Relaxed surfaces of PbPd5Co2SSe (I4mm)

Miller indices refer to the conventional cell with roughly a = 4.0 Å, c = 19.4 Å. A slab's termination, or an adsorbate's site, needn't be the most stable one. Unless it was free, the lattice is the bulk crystal's, which may come from another functional.

A (001) slab (4 Co, 2 Pb, 10 Pd, 2 S and 2 Se atoms, net moment 6.9 μB), relaxed in r2SCAN with the first 10 atoms held:
20
Lattice="3.9851 0 0 0 3.9851 0 0 0 32.399" pbc="T T F"
Pd 1.993 0 11.449
Pd 0 1.993 11.449
S 1.993 1.993 13.095
Co 1.993 0 14.11
Co 0 1.993 14.11
Se 0 0 15.377
Pd 1.993 0 17.022
Pd 0 1.993 17.022
Pd 0 0 19.132
Pb 1.993 1.993 19.152
Pd 1.993 0 7.342
Pd 0 1.993 7.342
Pb 0 0 9.294
Pd 1.993 1.993 9.389
Pd 1.993 0 21.269
Pd 0 1.993 21.269
S 0 0 22.842
Co 1.993 0 23.956
Co 0 1.993 23.956
Se 1.993 1.993 25.233

A (001) slab (4 Co, 2 Pb, 10 Pd, 2 S and 2 Se atoms, net moment 6.9 μB), relaxed in r2SCAN with the first 10 atoms held:
20
Lattice="3.9851 0 0 0 3.9851 0 0 0 32.3976" pbc="T T F"
Pd 1.993 1.993 13.247
Pb 0 0 13.267
Pd 1.993 0 15.376
Pd 0 1.993 15.376
S 1.993 1.993 17.022
Co 1.993 0 18.037
Co 0 1.993 18.037
Se 0 0 19.304
Pd 1.993 0 20.949
Pd 0 1.993 20.949
S 0 0 7.202
Co 1.993 0 8.182
Co 0 1.993 8.182
Se 1.993 1.993 9.523
Pd 1.993 0 11.136
Pd 0 1.993 11.136
Pd 0 0 23.008
Pb 1.993 1.993 23.109
Pd 1.993 0 25.058
Pd 0 1.993 25.058

A (118) slab (12 Co, 6 Pb, 30 Pd, 6 S and 6 Se atoms, net moment 20.2 μB), relaxed in r2SCAN with the first 26 atoms held:
60
Lattice="5.6357 0 0 2.8179 14.9439 0 0 0 25.3342" pbc="T T F"
Co 1.409 4.26 10.564
Co 4.227 4.26 10.564
Se 2.818 6.155 10.595
S 2.818 2.531 10.724
Pd 4.227 8.298 10.91
Pd 7.045 8.298 10.91
Pd 5.636 10.746 11.577
Pb 2.818 10.759 11.592
Pd 4.227 13.206 12.257
Pd 7.045 13.206 12.257
Co 1.409 2.135 12.414
Co 4.227 2.135 12.414
Se 5.636 4.029 12.445
S 5.636 0.406 12.574
Pd 1.409 6.172 12.761
Pd 4.227 6.172 12.761
Pd 2.818 8.62 13.427
Pb 5.636 8.633 13.442
Pd 4.227 11.08 14.107
Pd 7.045 11.08 14.107
Co 1.409 0.009 14.264
Co 4.227 0.009 14.264
Se 2.818 1.904 14.295
S 5.636 13.224 14.424
Pd 1.409 4.047 14.611
Pd 4.227 4.047 14.611
Pd 4.213 12.719 7.394
Pd 7.059 12.719 7.394
Pb 5.636 0.156 7.658
Pd 2.818 0.145 7.965
Pd 1.405 2.433 8.636
Pd 4.23 2.433 8.636
Se 5.636 8.447 8.618
S 5.636 4.437 8.823
Co 4.482 6.376 9.005
Co 6.79 6.376 9.005
Pd 4.206 10.501 9.086
Pd 7.066 10.501 9.086
Pb 5.636 12.899 9.738
Pd 2.818 12.883 9.78
Pd 1.389 0.362 10.434
Pd 4.247 0.362 10.434
Pd 5.636 6.402 15.226
Pb 2.818 6.435 15.29
Pd 4.222 8.85 15.876
Pd 7.05 8.85 15.876
S 2.818 11.223 16.106
Co 4.246 12.937 16.137
Co 7.026 12.937 16.137
Se 2.818 14.833 16.212
Pd 1.396 1.996 16.423
Pd 4.239 1.996 16.423
Pd 2.818 4.339 17.097
Pb 5.636 4.294 17.395
Co 4.425 10.766 17.583
Co 6.847 10.766 17.583
Pd 1.4 6.726 17.689
Pd 4.236 6.726 17.689
S 5.636 8.792 17.924
Se 5.636 12.796 18.09

A (114) slab (10 Co, 5 Pb, 25 Pd, 5 S and 5 Se atoms, net moment 16.5 μB), relaxed in r2SCAN with the first 20 atoms held:
50
Lattice="5.6357 0 0 2.8179 11.3153 0 0 0 26.2356" pbc="T T F"
Co 1.409 3.433 10.979
Co 4.227 3.433 10.979
S 5.636 1.852 11.695
Pd 4.227 11.038 12.097
Pd 7.045 11.038 12.097
Pb 2.818 8.508 12.269
Pd 5.636 8.49 12.259
Pd 4.227 5.959 12.429
Pd 7.045 5.959 12.429
Se 2.818 3.831 12.832
Co 1.409 2.03 13.422
Co 4.227 2.03 13.422
S 2.818 0.448 14.139
Pd 4.227 9.634 14.54
Pd 7.045 9.634 14.54
Pd 2.818 7.087 14.702
Pb 5.636 7.104 14.712
Pd 1.409 4.555 14.873
Pd 4.227 4.555 14.873
Se 5.636 2.427 15.275
Pb 5.636 0.089 7.133
Pd 2.818 0.115 7.468
Pd 1.382 2.581 7.475
Pd 4.253 2.581 7.475
Pd 4.222 9.009 7.59
Pd 7.049 9.009 7.59
Se 2.818 6.828 7.805
Co 1.55 4.951 8.702
Co 4.086 4.951 8.702
S 2.818 3.273 9.248
Pd 1.384 1.098 9.723
Pd 4.252 1.098 9.723
Pb 5.636 9.921 9.807
Pd 2.818 9.939 9.868
Pd 4.215 7.405 9.952
Pd 7.056 7.405 9.952
Se 5.636 5.255 10.373
Co 1.491 0.735 15.914
Co 4.145 0.735 15.914
S 2.818 10.462 16.35
Pd 4.208 7.93 16.995
Pd 7.064 7.93 16.995
Pd 5.636 5.537 17.11
Pd 1.41 3.166 17.268
Pd 4.226 3.166 17.268
Pb 2.818 5.548 17.381
Co 4.428 10.37 17.844
Co 6.844 10.37 17.844
Se 2.818 1.174 17.918
S 5.636 8.721 18.76

A (116) slab (10 Co, 5 Pb, 25 Pd, 5 S and 5 Se atoms, net moment 17.6 μB), relaxed in r2SCAN with the first 10 atoms held:
50
Lattice="5.6357 0 0 0 12.9513 0 0 0 23.6044" pbc="T T F"
Se 2.818 8.328 11.48
Pd 1.409 10.494 11.486
Pd 4.227 10.494 11.486
Co 1.409 6.448 11.72
Co 4.227 6.448 11.72
Pd 0 0.061 11.796
Pb 2.818 0.076 11.809
Pd 1.409 2.593 12.118
Pd 4.227 2.593 12.118
S 2.818 4.76 12.125
Se 2.818 12.159 7.069
Pd 1.41 1.369 7.304
Pd 4.225 1.369 7.304
Pb 2.818 3.79 7.253
Pd 0 3.769 7.587
S 2.818 8.199 7.82
Co 1.663 10.163 7.799
Co 3.973 10.163 7.799
Pd 1.408 6.162 7.877
Pd 4.228 6.162 7.877
Pd 1.423 12.378 9.341
Pd 4.212 12.378 9.341
Se 0 10.134 9.411
Co 1.4 8.201 9.56
Co 4.236 8.201 9.56
Pb 0 1.93 9.661
Pd 2.818 1.959 9.707
Pd 1.428 4.423 9.996
Pd 4.208 4.423 9.996
S 0 6.546 10.014
Se 0 6.516 13.618
Pd 1.427 8.638 13.612
Pd 4.209 8.638 13.612
Co 1.476 4.71 13.926
Co 4.16 4.71 13.926
Pd 2.818 11.055 13.899
Pb 0 11.095 13.95
S 0 3.031 14.121
Pd 1.407 0.607 14.177
Pd 4.228 0.607 14.177
Co 1.61 2.708 15.626
Co 4.026 2.708 15.626
Pd 1.416 6.921 15.739
Pd 4.22 6.921 15.739
Se 2.818 4.8 15.974
Pd 0 9.315 16.046
S 2.818 0.843 16.244
Pd 1.411 11.747 16.3
Pd 4.224 11.747 16.3
Pb 2.818 9.319 16.364
